Relaxed structures: amorphous Hf42Al22La19Zr17 oxide

A learned potential made each cell by melting and quenching, and DFT then relaxed it at 0 K.

A cell of the glass, with its volume free (Al8Hf15La6O63Zr6), relaxed in r2SCAN+rVV10:
98
Lattice="10.7518 0 0 0 10.7518 0 0 0 10.7518" pbc="T T T"
O 6.091 0.205 0.031
O 10.142 2.665 0.095
Hf 4.31 7.527 0.128
O 8.32 7.737 0.091
O 2.039 0.567 0.18
Hf 5.662 4.426 0.335
La 8.224 1.283 0.352
O 3.789 9.527 0.406
Hf 1.997 5.168 0.489
Hf 9.45 4.45 0.75
O 6.056 8.513 0.76
O 7.455 3.672 1.055
O 1.125 8.804 1.106
O 9.769 10.455 1.299
O 5.77 6.259 1.35
Al 7.269 7.33 1.466
O 2.223 3.543 1.579
O 2.996 6.722 1.699
O 4.028 1.08 1.987
O 8.329 5.929 2.085
O 0.734 5.578 2.219
La 1.211 0.299 2.363
O 5.138 4.064 2.39
O 9.982 8.206 2.427
La 5.574 10.113 2.535
O 9.722 3.468 2.618
Al 8.924 9.733 2.726
O 7.71 0.417 2.844
O 7.606 8.46 2.844
Zr 1.191 7.575 2.936
Hf 3.726 2.739 3.085
Zr 7.243 4.367 3.137
Hf 0.827 3.841 3.243
Zr 4.314 6.128 3.268
O 4.619 8.199 3.415
O 1.835 2.079 3.718
O 1.894 9.325 3.789
O 2.972 4.578 3.895
Hf 8.983 7.001 3.876
O 9.728 10.498 4.137
O 7.309 2.73 4.215
O 6.081 5.737 4.163
Al 8.271 1.182 4.408
O 0.068 7.028 4.491
O 8.554 5.129 4.57
O 2.763 6.907 4.61
O 4.719 2.464 4.756
O 3.955 10.738 5.028
O 0.528 4.405 5.123
Hf 3.55 8.814 5.059
O 9.607 1.917 5.423
O 8.171 7.794 5.483
O 7.13 0.887 5.809
Al 6.238 2.471 5.767
Hf 2.391 5.201 5.842
Hf 10.529 0.024 5.986
Hf 9.484 3.913 5.965
O 5.255 8.172 6.083
Zr 3.402 1.436 6.397
La 6.492 6.218 6.531
O 0.316 8.876 6.537
O 2.604 3.298 6.559
O 4.228 5.449 6.645
O 7.434 3.714 6.717
O 1.368 0.835 6.779
O 9.376 5.861 7.046
O 8.983 10.272 7.145
O 5.174 2.197 7.179
Hf 9.222 7.993 7.158
O 3.203 9.113 7.228
O 1.476 6.18 7.44
Al 7.48 0.473 7.506
Al 4.959 8.934 7.615
O 10.368 3.482 7.707
Zr 1.537 8.176 8.053
O 6.146 10.179 8.089
O 7.551 7.843 8.169
La 3.963 3.883 8.436
Al 7.664 3.572 8.519
Hf 10.626 5.301 8.632
O 3.277 1.366 8.689
O 7.821 1.811 8.673
O 10.375 7.519 8.876
La 0.905 1.82 9.079
O 6.247 4.455 9.14
O 5.144 7.963 9.085
O 1.664 4.149 9.446
O 0.8 9.706 9.365
O 8.809 4.568 9.518
Hf 6.947 9.035 9.738
O 2.506 7.787 9.828
O 8.688 10.05 9.785
O 3.936 5.461 10.418
Zr 4.144 0.899 10.563
Al 2.11 9.482 10.583
O 4.618 2.82 10.661
O 0.077 5.714 10.65
Hf 10.039 8.791 10.714

A cell of the glass, with its volume free (Al7Hf15La7O63Zr6), relaxed in r2SCAN+rVV10:
98
Lattice="10.7634 0 0 0 10.7634 0 0 0 10.7634" pbc="T T T"
O 2.234 7.832 0.076
Al 2.619 3.529 0.401
Zr 2.682 0.569 0.509
O 8.428 9.66 0.739
Hf 4.006 8.342 0.8
La 0.166 8.667 0.765
O 3.764 2.314 1.084
O 1.341 2.343 1.17
O 9.569 3.376 1.168
O 2.107 5.038 1.18
O 7.397 5.481 1.151
La 7.336 1.506 1.344
Hf 9.429 5.43 1.458
O 2.832 9.878 1.925
O 5.02 4.905 2.063
O 9.126 7.37 2.195
O 5.715 8.665 2.205
O 3.688 7.096 2.396
Hf 7.707 8.822 2.477
O 5.306 1.146 2.791
Hf 0.304 2.994 2.816
Hf 4.451 3.083 2.791
O 0.125 5.051 2.842
Al 6.709 5.193 2.761
O 6.587 3.313 2.862
O 1.291 7.625 2.973
O 10.554 9.692 2.951
O 7.792 10.745 3.018
Hf 2.209 5.783 3.117
O 9.218 2.089 3.369
O 2.512 3.552 3.373
O 8.282 5.008 3.729
O 0.887 1.011 3.835
Zr 1.844 9.756 3.811
O 6.627 6.694 3.884
Hf 4.819 7.651 3.905
Hf 9.559 0.188 4.093
La 10.251 7.329 4.378
Hf 7.764 3.111 4.514
O 8.409 8.935 4.517
O 3.226 0.393 4.645
Zr 5.279 0.676 4.668
O 3.935 5.89 4.726
O 3.265 8.555 4.725
O 4.381 2.671 4.917
O 0.526 3.225 4.859
O 1.226 5.911 5.1
Hf 2.18 2.099 5.222
O 5.687 9.466 5.192
O 7.101 1.44 5.383
Al 7.525 5.897 5.358
O 0.841 9.205 5.541
O 6.446 4.493 5.621
O 9.103 3.35 5.882
O 9.75 0.373 6.082
O 9.204 5.845 6.099
Al 7.986 8.729 6.213
Zr 4.449 4.413 6.278
Zr 0.124 4.502 6.374
La 2.456 7.452 6.532
O 2.366 3.792 6.619
O 6.986 7.233 6.553
O 9.579 8.401 6.858
Al 5.632 9.735 6.951
O 1.717 1.385 7.055
Hf 8.813 1.876 7.189
O 7.323 9.904 7.351
O 4.792 0.392 7.462
Hf 0.081 9.903 7.47
O 4.174 5.991 7.556
O 4.4 3.086 7.838
O 0.72 6.016 7.788
O 4.567 8.674 7.846
O 7.138 2.334 8.014
O 1.982 9.452 8.019
Al 2.64 2.564 8.117
O 10.126 3.26 8.052
Hf 5.766 7.029 8.43
La 9.231 6.599 8.511
Al 3.515 10.238 8.532
O 9.54 0.535 8.637
Hf 5.577 1.846 9.001
O 6.723 5.388 9
O 7.354 8.021 9.249
O 10.057 8.86 9.24
O 3.27 1.219 9.274
O 1.773 3.365 9.514
Zr 8.146 9.814 9.477
La 2.188 5.929 9.673
O 6.699 0.415 10.009
La 10.577 2.228 10.08
O 3.912 4.412 10.237
O 4.895 6.965 10.311
O 3.964 9.907 10.275
O 6.199 2.968 10.61
O 10.313 6.167 10.633
O 0.891 0.089 10.682
Hf 5.738 4.927 10.716

A cell of the glass, with its volume free (Al9Hf15La7O66Zr6), relaxed in r2SCAN+rVV10:
103
Lattice="10.9457 0 0 0 10.9457 0 0 0 10.9457" pbc="T T T"
O 8.813 9.492 0.303
O 3.832 9.029 0.489
O 2.908 0.728 0.611
La 4.062 4.826 0.635
Hf 8.836 5.344 0.635
Hf 1.431 2.04 0.764
Zr 6.987 10.639 0.754
O 5.36 6.725 0.942
O 2.175 6.739 1.166
O 2.018 3.864 1.345
Hf 10.279 10.316 1.311
O 10.286 6.597 1.419
O 7.436 3.725 1.466
Hf 9.011 2.415 1.627
Al 2.592 8.401 1.57
O 1.102 9.345 1.585
O 10.068 4.158 1.832
O 8.607 0.348 2.041
O 6.019 1.134 1.954
O 10.888 1.443 2.072
O 7.867 6.422 2.087
Zr 0.875 5.404 2.35
O 6.16 9.482 2.265
O 4.53 3.455 2.525
Hf 6.223 7.527 2.624
O 9.814 9.075 2.791
La 4.089 0.184 3.011
O 2.342 1.832 3.018
Hf 6.36 2.797 3.1
O 2.888 5.467 3.245
Al 2.911 3.607 3.32
O 2.923 8.731 3.267
Hf 9.359 7.138 3.404
O 8.356 2.399 3.584
O 0.685 7.001 3.605
Al 0.671 1.798 3.747
O 1.039 3.808 3.793
Hf 0.74 9.115 3.92
O 5.027 7.012 4.072
O 7.579 7.984 4.142
O 0.485 0.08 4.179
La 8.376 10.35 4.331
O 5.556 1.321 4.541
Hf 3.019 7.056 4.578
O 6.364 3.917 4.812
O 9.468 5.707 4.758
O 3.289 3.476 5.077
O 10 8.53 5.056
O 10.916 2.344 5.327
O 1.691 8.553 5.572
La 8.699 3.731 5.697
Al 4.88 3.884 5.739
O 3.717 10.518 5.723
Hf 1.377 3.888 5.911
O 1.978 5.861 5.889
O 9.21 0.596 6.163
La 6.415 7.221 6.238
Zr 5.182 0.68 6.42
O 3.917 7.778 6.403
O 6.777 10.337 6.4
O 4.771 5.387 6.557
Al 10.896 1.162 6.724
La 10.495 7.088 6.711
O 4.78 2.659 7
O 10.732 4.522 7.093
O 7.872 5.378 7.141
O 1.505 2.235 7.209
Zr 2.684 9.394 7.21
O 0.669 10.577 7.338
Al 8.011 0.24 7.371
O 8.272 8.126 7.474
Zr 3.283 6.206 7.664
O 6.974 1.597 7.88
O 2.29 4.409 7.996
O 1.711 7.524 7.96
O 3.687 0.607 8.211
O 10.048 2.02 8.198
Hf 3.252 2.592 8.355
O 5.987 6.595 8.709
O 4.288 9.013 8.68
Al 7.449 5.592 8.805
O 8.817 10.683 8.836
Hf 0.258 3.591 8.906
Al 0.332 10.088 8.99
O 10.44 8.546 9.146
Hf 8.401 8.606 9.38
O 1.99 9.747 9.382
Hf 6.482 2.351 9.646
Al 9.542 1.226 9.728
O 3.447 6.347 9.733
O 1.841 2.636 9.839
O 4.649 3.198 9.779
O 7.505 4.127 9.774
O 10.663 5.157 9.994
O 8.368 6.622 9.99
Zr 5.055 7.728 10.075
Hf 3.732 10.583 10.063
La 0.977 7.085 10.166
O 5.609 0.556 10.324
O 6.586 9.05 10.285
O 10.88 0.179 10.398
O 8.054 1.492 10.75
O 10.337 2.591 10.703

A cell of the glass, with its volume free (Al7Hf15La7O63Zr6), relaxed in r2SCAN+rVV10:
98
Lattice="10.7816 0 0 0 10.7816 0 0 0 10.7816" pbc="T T T"
Zr 8.829 0.704 0.09
La 1.43 3.022 0.127
La 5.187 7.535 0.231
O 2.346 5.497 0.399
O 1.769 9.557 0.424
O 4.392 1.607 0.485
O 7.07 1.783 0.509
Al 8.477 4.179 0.498
Zr 1.534 7.536 0.556
Hf 5.805 0.287 1.093
O 10.008 3.685 1.184
O 10.495 8.005 1.388
O 10.228 0.446 1.574
O 7.646 7.485 1.59
O 2.084 1.168 1.651
O 4.252 3.88 1.717
Al 1.071 10.558 1.673
O 7.259 4.331 1.791
O 3.051 7.572 1.949
O 5.533 9.209 2.004
O 7.707 10.656 1.97
Hf 3.065 5.475 2.398
Hf 3.57 2.12 2.477
O 0.901 5.928 2.474
O 5.086 6.361 2.542
Al 7.475 8.998 2.585
O 1.885 3.621 2.831
O 5.328 1.232 2.855
Hf 7.019 5.947 2.913
Hf 10.603 4.29 3.019
O 0.819 10.091 3.397
O 9.599 2.419 3.642
O 9.029 9.063 3.62
Zr 9.755 0.296 3.701
O 9.058 5.533 3.69
Hf 4.533 8.325 3.675
La 0.219 7.73 3.808
La 7.025 2.399 3.999
O 6.734 8.114 3.973
O 2.634 8.33 4.391
O 3.085 1.929 4.461
O 2.848 5.49 4.452
O 6.566 4.97 4.656
O 4.62 10.053 4.724
O 8.147 0.165 4.952
Hf 2.429 3.664 5.145
O 0.343 4.07 5.101
O 4.692 7.098 5.28
O 0.027 1.051 5.516
Al 10.03 2.668 5.489
La 2.197 10.434 5.501
O 9.424 7.36 5.558
Hf 7.906 8.84 5.568
O 8.428 3.464 5.653
Hf 8.421 5.563 5.821
O 6.104 1.727 5.951
Al 5.319 0.156 6.078
O 0.933 8.22 6.138
Zr 2.831 7.258 6.215
O 4.187 3.88 6.322
O 7.09 7.014 6.303
Hf 5.465 5.623 6.369
O 6.446 9.775 6.848
O 1.814 3.022 7.017
O 3.926 0.65 7.114
O 3.316 8.867 7.151
O 10.116 2.914 7.337
O 1.537 5.903 7.286
O 9.761 5.607 7.382
Al 0.371 4.441 7.518
Hf 10.435 7.582 7.472
O 8.89 8.89 7.513
O 7.002 4.948 7.602
La 7.575 2.496 7.714
O 4.096 6.192 7.708
O 1.05 10.358 7.791
Hf 3.792 2.534 7.858
Hf 0.578 1.425 8.069
Zr 7.247 9.489 8.722
O 5.511 2.356 8.838
O 8.001 0.57 8.912
O 2.306 1.595 9.093
Hf 2.691 5.592 9.092
La 3.046 10.008 9.09
O 0.938 4.406 9.184
Al 7.224 5.57 9.313
O 7.204 7.453 9.394
O 3.624 3.854 9.503
O 0.052 7.513 9.52
O 10.423 1.574 9.839
O 2.988 7.551 9.793
O 7.524 3.716 9.857
O 5.593 9.825 10.072
O 5.685 5.393 10.262
O 8.711 5.703 10.439
O 8.575 9.522 10.445
Hf 5.508 3.325 10.62
Zr 9.138 7.633 10.778

A cell of the glass, with its volume free (Al8Hf15La6O63Zr6), relaxed in r2SCAN+rVV10:
98
Lattice="10.7496 0 0 0 10.7496 0 0 0 10.7496" pbc="T T T"
O 8.304 8.628 0.418
O 9.385 2.259 0.505
O 3.696 4.753 0.507
Al 6.464 8.966 0.669
Hf 1.543 4.115 0.968
Hf 7.704 1.192 1.096
O 9.827 10.457 1.084
O 4.035 2.192 1.184
O 10.483 4.868 1.425
O 7.027 5.295 1.483
O 0.001 7.725 1.476
Hf 5.404 3.728 1.594
Hf 3.821 6.567 1.583
Al 10.429 1.283 1.728
O 5.539 7.801 1.764
O 2.626 8.152 1.793
O 1.057 2.403 2.043
Al 9.369 8.86 1.971
O 6.988 10.224 2
O 7.014 2.725 2.126
O 2.023 5.658 2.396
Al 0.323 6.246 2.373
La 8.788 3.991 2.823
O 9.112 1.472 2.935
O 4.876 5.507 2.883
O 8.363 7.547 2.942
O 4.353 10.302 2.961
Al 2.942 9.262 3.099
O 1.572 10.36 3.055
Hf 6.586 6.693 3.179
La 3.114 1.549 3.26
O 4.754 3.173 3.37
O 9.897 9.255 3.69
O 10.318 6.085 3.902
Hf 6.15 10.234 3.972
O 6.642 1.349 4.275
O 7.073 5.119 4.392
Al 9.54 7.629 4.467
O 5.993 8.158 4.532
O 2.91 8.491 4.733
Hf 0.754 9.966 4.942
Zr 5.122 4.28 5.028
Hf 8.46 1.345 5.108
O 9.184 3.244 5.085
O 2.289 0.603 5.309
O 10.381 0.815 5.297
O 4.338 6.063 5.479
O 0.289 8.013 5.504
O 4.86 10.36 5.548
O 3.716 2.827 5.695
La 1.907 6.372 5.745
O 7.664 10.244 5.718
La 0.801 2.723 5.931
O 8.755 7.285 6.048
Zr 4.62 8.234 6.031
O 0.242 5.012 6.389
La 8.495 4.97 6.483
Hf 3.811 0.936 6.619
O 6.281 3.795 6.636
O 0.562 9.787 7.094
O 8.155 1.564 7.349
Hf 10.15 8.064 7.469
O 2.016 1.631 7.603
O 5.815 8.97 7.558
O 3.381 9.981 7.727
Hf 7.212 10.446 7.663
O 3.931 7.115 7.796
O 10.375 3.224 7.912
O 1.123 7.006 7.898
O 2.393 4.493 7.961
O 5.478 1.141 8.102
O 8.674 9.255 8.356
Hf 6.18 3.183 8.531
Zr 0.45 5.116 8.547
O 9.449 6.246 8.516
Zr 1.495 10.494 8.735
Al 2.388 2.761 8.902
Hf 9.242 2.122 9.106
O 4.127 3.15 9.098
O 8.013 3.825 9.051
O 5.744 5.145 9.096
Hf 3.804 5.448 9.121
Zr 4.425 8.664 9.162
O 10.469 0.561 9.33
O 0.056 8.813 9.623
O 7.936 0.428 9.862
O 2.557 1.221 9.905
O 1.111 3.432 9.928
O 6.133 7.86 9.98
O 2.591 9.349 10.032
Al 9.325 9.88 10.022
La 7.691 6.227 10.151
Zr 4.504 1.196 10.278
O 1.35 5.891 10.342
O 3.586 7.1 10.349
O 6.239 2.353 10.576
O 5.284 10.123 10.59
Hf 1.434 7.871 10.737

A cell of the glass, with its volume free (Al8Hf15La8O66Zr6), relaxed in r2SCAN+rVV10:
103
Lattice="10.9834 0 0 0 10.9834 0 0 0 10.9834" pbc="T T T"
O 10.339 9.829 0.049
O 1.214 5.937 0.126
O 4.498 9.735 0.104
O 5.016 1.448 0.178
O 3.277 4.11 0.341
Hf 9.047 0.256 0.365
O 9.309 2.332 0.374
Hf 7.955 3.857 0.426
O 2.631 1.362 0.838
O 7.139 5.676 0.934
O 0.877 3.534 1.127
O 9.228 7.487 1.12
La 0.476 8.039 1.147
O 6.706 8.36 1.181
Al 1.445 0.142 1.295
O 3.121 6.679 1.284
Zr 4.478 2.767 1.606
Zr 5.172 7 1.597
O 10.883 0.947 1.749
O 6.563 3.132 1.726
Al 10.463 2.735 1.792
La 5.871 10.596 1.757
Hf 2.069 5.086 2.083
O 9.047 4.174 2.171
O 8.412 10.489 2.166
O 4.933 5.049 2.407
O 1.563 9.966 2.645
O 0.35 5.982 2.808
Zr 8.113 8.138 2.754
O 4.499 1.219 2.887
O 4.427 8.482 2.855
Hf 6.991 4.719 3.078
O 3.132 3.41 3.23
O 6.595 6.703 3.336
O 10.1 8.651 3.306
Al 10.095 4.809 3.481
O 10.721 3.073 3.553
La 10.45 10.873 3.842
O 2.721 5.758 3.924
O 9.098 6.327 3.896
Hf 2.861 8.968 3.923
Al 4.229 4.864 4.11
O 6.863 9.123 4.132
Al 10.697 7.307 4.317
O 5.595 3.727 4.409
O 1.495 1.423 4.553
Hf 3.482 1.696 4.564
O 8.147 4.064 4.639
O 1.328 7.91 4.662
O 6.425 1.198 4.833
O 3.362 10.666 4.806
Al 6.938 10.563 5.142
O 10.818 4.933 5.254
O 8.695 10.758 5.337
Zr 0.66 2.999 5.454
O 4.76 5.966 5.505
Hf 5.734 7.794 5.702
Hf 6.862 2.86 5.836
O 3.641 8.426 5.803
Hf 8.92 5.608 5.96
O 10.01 7.487 5.976
O 2.532 3.601 6.188
La 2.493 6.379 6.301
O 5.773 9.866 6.277
O 7.467 6.932 6.436
O 3.818 1.383 6.582
O 10.425 1.986 6.634
Hf 3.845 10.329 6.868
O 7.928 4.241 7.098
O 5.433 3.265 7.21
Zr 9.118 0.133 7.298
O 7.708 1.628 7.357
O 10.62 9.725 7.475
Al 3.662 3.082 7.56
O 5.258 7.604 7.68
O 9.892 5.75 7.803
Zr 9.309 7.993 7.825
O 8.015 9.545 7.927
La 6.114 5.485 8.213
O 2.374 10.175 8.36
La 9.461 3.158 8.566
O 3.795 4.711 8.561
O 4.836 10.691 8.64
O 1.955 6.567 8.655
La 6.054 1.631 9.086
O 3.4 2.15 9.115
O 0.704 3.903 9.113
O 9.674 0.614 9.218
Hf 0.444 10.212 9.303
Hf 0.166 5.903 9.391
O 7.859 7.174 9.353
O 10.666 7.906 9.403
La 6.151 8.876 9.538
O 7.185 3.586 9.629
O 1.093 1.067 9.83
Hf 3.367 0.066 10.102
Hf 3.198 5.885 10.141
Hf 1.836 2.801 10.382
O 4.995 6.699 10.412
O 9.37 5.158 10.458
O 7.24 10.961 10.605
Al 8.361 6.591 10.923
O 1.817 9.901 10.977
